Relaxed point defects in Pr2C3N6 (C2/m)

Each is one defect in a periodic cell, named by the atoms that it adds and removes. Nearby atoms may have rearranged, and its site needn't be the most stable one. Unless it was free, the lattice is the bulk crystal's, which may come from another functional.

B in place of one C atom (BC14N30Pr10, charge -1), loosely relaxed in r2SCAN:
55
Lattice="7.4793 -6.0137 -0.0026 -0.5868 -8.0183 5.3127 -6.8924 -6.0137 -5.3102" pbc="T T T"
C -4.382 -8.027 -4.808
N -1.866 -10.026 -4.57
N 0.644 -12.013 -4.09
N -4.268 -8.038 -3.573
Pr -1.647 -12.034 -3.053
Pr -1.708 -7.962 -3.011
Pr 2.333 -12.039 -2.257
Pr -5.209 -10.027 -2.264
Pr 2.258 -8.004 -2.276
N -2.644 -14.027 -1.779
N -2.653 -6.006 -1.826
N -2.635 -10.027 -1.744
N 4.818 -8.024 -1.748
N -0.031 -16.081 -1.234
N -0.012 -12.038 -1.224
N -0.018 -8.029 -1.228
N -0.002 -3.99 -1.23
N 2.419 -14.055 -0.702
N -5.025 -12.025 -0.707
N 2.417 -9.996 -0.699
N 2.433 -6.005 -0.702
C -2.516 -14.03 -0.544
C -2.524 -10.028 -0.505
C 4.953 -8.019 -0.515
B -2.493 -6.016 -0.489
C -0.01 -16.049 -0.008
C -7.466 -14.01 -0.002
C 0.001 -12.043 0.002
C 0.026 -8.045 -0.002
C 0.036 -3.98 -0.004
C 2.496 -14.05 0.51
C -4.966 -12.014 0.506
C 2.498 -10.008 0.512
C 2.517 -6.011 0.51
N -2.433 -14.035 0.668
N -2.455 -10.032 0.707
N 5.049 -8.018 0.698
N -2.411 -6.027 0.827
N 0.015 -16.014 1.219
N 0.02 -12.046 1.229
N 0.07 -8.063 1.222
N 0.075 -3.969 1.22
N 2.613 -14.045 1.746
N -4.862 -12.003 1.742
N 2.617 -10.016 1.748
N 2.643 -6.015 1.746
Pr 5.214 -10.098 2.205
Pr -2.268 -7.958 2.218
Pr -2.29 -12.068 2.302
Pr 1.686 -12.033 3.031
Pr 1.684 -8.016 3.041
N 4.223 -12.03 3.608
N -0.613 -7.991 4.081
N 1.852 -10.017 4.602
C 4.35 -12.03 4.842

B in place of one C atom (BC14N30Pr10, charge +1), loosely relaxed in r2SCAN:
55
Lattice="7.4793 -6.0137 -0.0026 -0.5868 -8.0183 5.3127 -6.8924 -6.0137 -5.3102" pbc="T T T"
C -6.865 -6.02 -5.302
C -4.359 -8.015 -4.829
N -1.849 -10.049 -4.553
N 0.62 -12.078 -4.079
N -4.256 -8.024 -3.591
Pr -1.661 -12.035 -3.037
Pr -1.701 -8.012 -3.034
Pr 2.322 -12.023 -2.288
Pr -5.178 -10.024 -2.284
Pr 2.283 -7.992 -2.291
N -2.572 -6.006 -1.769
N -2.625 -14.013 -1.743
N -2.621 -10.027 -1.726
N 4.841 -8.029 -1.733
N 0.02 -16.003 -1.226
N 0.021 -11.988 -1.232
N 0.004 -8.011 -1.229
N 0.001 -3.958 -1.25
N 2.458 -14.011 -0.744
N -5.018 -12.009 -0.732
N 2.45 -9.992 -0.74
N 2.441 -5.99 -0.744
C -2.503 -14.027 -0.507
C -2.518 -10.02 -0.487
C 4.959 -8.029 -0.495
B -2.444 -6.017 -0.444
C 0.022 -16.023 0
C 0.021 -12.017 -0.005
C 0.014 -8.028 -0.006
C 0.009 -3.993 -0.025
C 2.53 -14.006 0.468
C -4.959 -12.018 0.481
C 2.526 -10.01 0.472
C 2.513 -6.003 0.47
N -2.425 -14.045 0.704
N -2.454 -10.017 0.726
N 5.039 -8.03 0.717
N -2.357 -6.034 0.877
N 0.025 -16.04 1.227
N 0.022 -12.039 1.221
N 0.024 -8.051 1.221
N 0.017 -4.026 1.201
N 2.641 -13.996 1.704
N -4.862 -12.026 1.718
N 2.636 -10.024 1.709
N 2.623 -6.012 1.706
Pr -2.275 -12.05 2.262
Pr 5.21 -10.053 2.276
Pr -2.259 -8.011 2.294
Pr 1.708 -12.016 3.017
Pr 1.708 -8.007 3.036
N 4.26 -12.028 3.623
N -0.566 -7.991 4.096
N 1.881 -10.007 4.581
C 4.374 -12.04 4.857

B in place of one C atom (BC14N30Pr10, atomic moments summing to 0.7 μB), loosely relaxed in r2SCAN:
55
Lattice="7.4793 -6.0137 -0.0026 -0.5868 -8.0183 5.3127 -6.8924 -6.0137 -5.3102" pbc="T T T"
C -6.877 -6.014 -5.304
C -4.381 -8.022 -4.818
N -1.866 -10.037 -4.578
N 0.62 -12.035 -4.08
N -4.271 -8.028 -3.58
Pr -1.681 -12.032 -3.041
Pr -1.7 -8.016 -3.046
Pr 2.287 -12.022 -2.281
Pr -5.196 -10.022 -2.268
Pr 2.273 -8.019 -2.273
N -2.661 -14.016 -1.759
N -2.606 -6.011 -1.796
N -2.646 -10.026 -1.742
N 4.82 -8.038 -1.737
N -0.007 -16.04 -1.224
N -0.011 -12.031 -1.234
N -0.023 -8.026 -1.234
N -0.026 -4 -1.236
N 2.445 -14.03 -0.715
N -5.028 -12.028 -0.716
N 2.432 -10.014 -0.72
N 2.43 -6.011 -0.716
C -2.528 -14.026 -0.524
C -2.531 -10.017 -0.504
C 4.948 -8.033 -0.501
B -2.464 -6.015 -0.481
C 0.01 -16.03 0.003
C 0.008 -12.03 -0.007
C -0.003 -8.018 -0.01
C -0.002 -4.012 -0.01
C 2.524 -14.025 0.497
C -4.963 -12.028 0.496
C 2.515 -10.027 0.491
C 2.51 -6.015 0.497
N -2.438 -14.039 0.687
N -2.458 -10.013 0.709
N 5.034 -8.027 0.711
N -2.37 -6.022 0.846
N 0.026 -16.02 1.229
N 0.028 -12.028 1.219
N 0.016 -8.006 1.218
N 0.021 -4.029 1.217
N 2.646 -14.016 1.734
N -4.853 -12.027 1.734
N 2.639 -10.04 1.728
N 2.629 -6.017 1.734
Pr -2.287 -12.03 2.254
Pr 5.208 -10.024 2.281
Pr -2.263 -8.032 2.291
Pr 1.682 -12.017 3.036
Pr 1.69 -8.023 3.036
N 4.224 -12.021 3.599
N -0.591 -8.013 4.093
N 1.854 -10.017 4.593
C 4.35 -12.031 4.833
